Relaxed surfaces of PbRhPd5Mg5 (Pmmm)

Miller indices refer to the conventional cell with roughly a = 6.4 Å, b = 3.2 Å, c = 18.9 Å. A slab's termination, or an adsorbate's site, needn't be the most stable one. Unless it was free, the lattice is the bulk crystal's, which may come from another functional.

A (001) slab (20 Mg, 4 Pb, 20 Pd and 4 Rh atoms), relaxed in r2SCAN:
48
Lattice="6.4182 0 0 3.2091 6.3611 0 0 0 33.5108" pbc="T T F"
Pb 6.418 1.357 7.483
Pb 6.418 5.005 7.483
Rh 1.605 0 9.149
Rh 4.814 0 9.149
Pd 4.841 3.181 9.066
Pd 7.995 3.181 9.066
Mg 3.209 1.578 10.491
Mg 3.209 4.783 10.491
Mg 6.418 1.616 10.607
Mg 6.418 4.745 10.607
Pd 1.605 0 12.131
Pd 4.814 0 12.131
Pd 1.647 3.181 12.138
Pd 4.771 3.181 12.138
Mg 3.209 1.572 13.664
Mg 6.418 1.597 13.669
Mg 3.209 4.789 13.664
Mg 6.418 4.764 13.669
Pd 1.605 0 15.216
Pd 4.814 0 15.216
Pd 1.611 3.181 15.21
Pd 4.807 3.181 15.21
Mg 3.209 1.594 16.757
Mg 6.418 1.594 16.754
Mg 3.209 4.767 16.757
Mg 6.418 4.767 16.754
Pd 1.605 0 18.294
Pd 4.814 0 18.294
Pd 4.821 3.181 18.301
Pd 8.016 3.181 18.301
Mg 3.209 1.597 19.842
Mg 6.418 1.572 19.847
Mg 3.209 4.764 19.842
Mg 6.418 4.789 19.847
Pd 1.605 0 21.38
Pd 4.814 0 21.38
Pd 4.857 3.181 21.372
Pd 7.98 3.181 21.372
Mg 3.209 1.616 22.904
Mg 3.209 4.745 22.904
Mg 6.418 1.578 23.02
Mg 6.418 4.783 23.02
Rh 1.605 0 24.362
Rh 4.814 0 24.362
Pd 1.632 3.181 24.445
Pd 4.786 3.181 24.445
Pb 3.209 1.357 26.027
Pb 3.209 5.005 26.027

A (001) slab (10 Mg, 2 Pb, 10 Pd and 2 Rh atoms), relaxed in r2SCAN with the first 12 atoms held:
24
Lattice="3.2091 0 0 0 6.3611 0 0 0 31.7463" pbc="T T F"
Pd 1.605 0 12.144
Pd 1.605 3.181 12.132
Mg 0 1.596 13.67
Mg 0 4.765 13.67
Pd 1.605 0 15.213
Pd 1.605 3.181 15.22
Mg 0 1.589 16.755
Mg 0 4.772 16.755
Pd 1.605 0 18.298
Pd 1.605 3.181 18.291
Mg 0 1.596 19.841
Mg 0 4.765 19.841
Pb 0 1.584 7.182
Pb 0 4.777 7.182
Rh 1.605 0 9.023
Pd 1.605 3.181 9.111
Mg 0 1.553 10.537
Mg 0 4.808 10.537
Pd 1.605 0 21.342
Pd 1.605 3.181 21.363
Mg 0 1.567 22.949
Mg 0 4.794 22.949
Rh 1.605 0 24.205
Pd 1.605 3.181 24.251

A (001) slab (20 Mg, 4 Pb, 20 Pd and 4 Rh atoms), relaxed in RPBE:
48
Lattice="6.5407 0 0 3.2704 6.5486 0 0 0 33.8252" pbc="T T F"
Pb 6.541 1.386 7.456
Pb 6.541 5.163 7.456
Pd 4.948 3.274 9.078
Pd 8.133 3.274 9.078
Rh 1.635 0 9.163
Rh 4.906 0 9.163
Mg 3.27 1.628 10.521
Mg 3.27 4.921 10.521
Mg 6.541 1.661 10.645
Mg 6.541 4.887 10.645
Pd 1.635 0 12.196
Pd 4.906 0 12.196
Pd 1.681 3.274 12.21
Pd 4.86 3.274 12.21
Mg 3.27 1.617 13.761
Mg 6.541 1.643 13.767
Mg 3.27 4.932 13.761
Mg 6.541 4.905 13.767
Pd 1.635 0 15.344
Pd 4.906 0 15.344
Pd 1.642 3.274 15.336
Pd 4.899 3.274 15.336
Mg 3.27 1.642 16.915
Mg 6.541 1.642 16.911
Mg 3.27 4.907 16.915
Mg 6.541 4.907 16.911
Pd 1.635 0 18.481
Pd 4.906 0 18.481
Pd 4.913 3.274 18.49
Pd 8.169 3.274 18.49
Mg 3.27 1.643 20.059
Mg 6.541 1.617 20.064
Mg 3.27 4.905 20.059
Mg 6.541 4.932 20.064
Pd 1.635 0 21.629
Pd 4.906 0 21.629
Pd 4.951 3.274 21.615
Pd 8.131 3.274 21.615
Mg 3.27 1.661 23.18
Mg 3.27 4.887 23.18
Mg 6.541 1.628 23.305
Mg 6.541 4.921 23.305
Rh 1.635 0 24.662
Rh 4.906 0 24.662
Pd 1.678 3.274 24.747
Pd 4.863 3.274 24.747
Pb 3.27 1.386 26.369
Pb 3.27 5.163 26.369

A (001) slab with H added as an adsorbate (1 H, 20 Mg, 4 Pb, 20 Pd and 4 Rh atoms), relaxed in RPBE with the first 38 atoms held:
49
Lattice="6.5407 0 0 3.2704 6.5486 0 0 0 33.8252" pbc="T T F"
Pb 6.541 1.386 6.206
Pb 6.541 5.163 6.206
Pd 4.948 3.274 7.828
Pd 8.133 3.274 7.828
Rh 1.635 0 7.913
Rh 4.906 0 7.913
Mg 3.27 1.628 9.271
Mg 3.27 4.921 9.271
Mg 6.541 1.661 9.395
Mg 6.541 4.887 9.395
Pd 1.635 0 10.946
Pd 4.906 0 10.946
Pd 1.681 3.274 10.96
Pd 4.86 3.274 10.96
Mg 3.27 1.617 12.511
Mg 6.541 1.643 12.517
Mg 3.27 4.932 12.511
Mg 6.541 4.905 12.517
Pd 1.635 0 14.094
Pd 4.906 0 14.094
Pd 1.642 3.274 14.086
Pd 4.899 3.274 14.086
Mg 3.27 1.642 15.665
Mg 6.541 1.642 15.661
Mg 3.27 4.907 15.665
Mg 6.541 4.907 15.661
Pd 1.635 0 17.231
Pd 4.906 0 17.231
Pd 4.913 3.274 17.24
Pd 8.169 3.274 17.24
Mg 3.27 1.643 18.809
Mg 6.541 1.617 18.814
Mg 3.27 4.905 18.809
Mg 6.541 4.932 18.814
Pd 1.635 0 20.379
Pd 4.906 0 20.379
Pd 4.951 3.274 20.365
Pd 8.131 3.274 20.365
Mg 3.27 1.662 21.944
Mg 3.27 4.908 21.953
Mg 6.541 4.904 21.992
Mg 6.541 1.615 22.061
Pd 1.694 3.268 23.494
Pd 4.847 3.268 23.494
Rh 4.959 6.525 23.514
Rh 8.123 6.525 23.514
H 6.541 5.817 23.925
Pb 3.27 5.157 25.207
Pb 3.27 1.539 25.278

A (001) slab with H added as an adsorbate (1 H, 20 Mg, 4 Pb, 20 Pd and 4 Rh atoms), relaxed in RPBE with the first 38 atoms held:
49
Lattice="6.5407 0 0 3.2704 6.5486 0 0 0 33.8252" pbc="T T F"
Pb 6.541 1.386 6.206
Pb 6.541 5.163 6.206
Pd 4.948 3.274 7.828
Pd 8.133 3.274 7.828
Rh 1.635 0 7.913
Rh 4.906 0 7.913
Mg 3.27 1.628 9.271
Mg 3.27 4.921 9.271
Mg 6.541 1.661 9.395
Mg 6.541 4.887 9.395
Pd 1.635 0 10.946
Pd 4.906 0 10.946
Pd 1.681 3.274 10.96
Pd 4.86 3.274 10.96
Mg 3.27 1.617 12.511
Mg 6.541 1.643 12.517
Mg 3.27 4.932 12.511
Mg 6.541 4.905 12.517
Pd 1.635 0 14.094
Pd 4.906 0 14.094
Pd 1.642 3.274 14.086
Pd 4.899 3.274 14.086
Mg 3.27 1.642 15.665
Mg 6.541 1.642 15.661
Mg 3.27 4.907 15.665
Mg 6.541 4.907 15.661
Pd 1.635 0 17.231
Pd 4.906 0 17.231
Pd 4.913 3.274 17.24
Pd 8.169 3.274 17.24
Mg 3.27 1.643 18.809
Mg 6.541 1.617 18.814
Mg 3.27 4.905 18.809
Mg 6.541 4.932 18.814
Pd 1.635 0 20.379
Pd 4.906 0 20.379
Pd 4.951 3.274 20.365
Pd 8.131 3.274 20.365
Mg 3.274 4.891 21.93
Mg 6.515 1.614 22.03
Mg 3.273 1.656 21.956
Mg 6.539 4.924 22.028
Rh 8.174 6.483 23.436
Rh 1.607 0.048 23.512
Pd 1.633 3.248 23.532
Pd 4.855 3.33 23.487
H 1.007 1.576 24.015
Pb 3.412 1.384 25.223
Pb 3.267 5.1 25.189
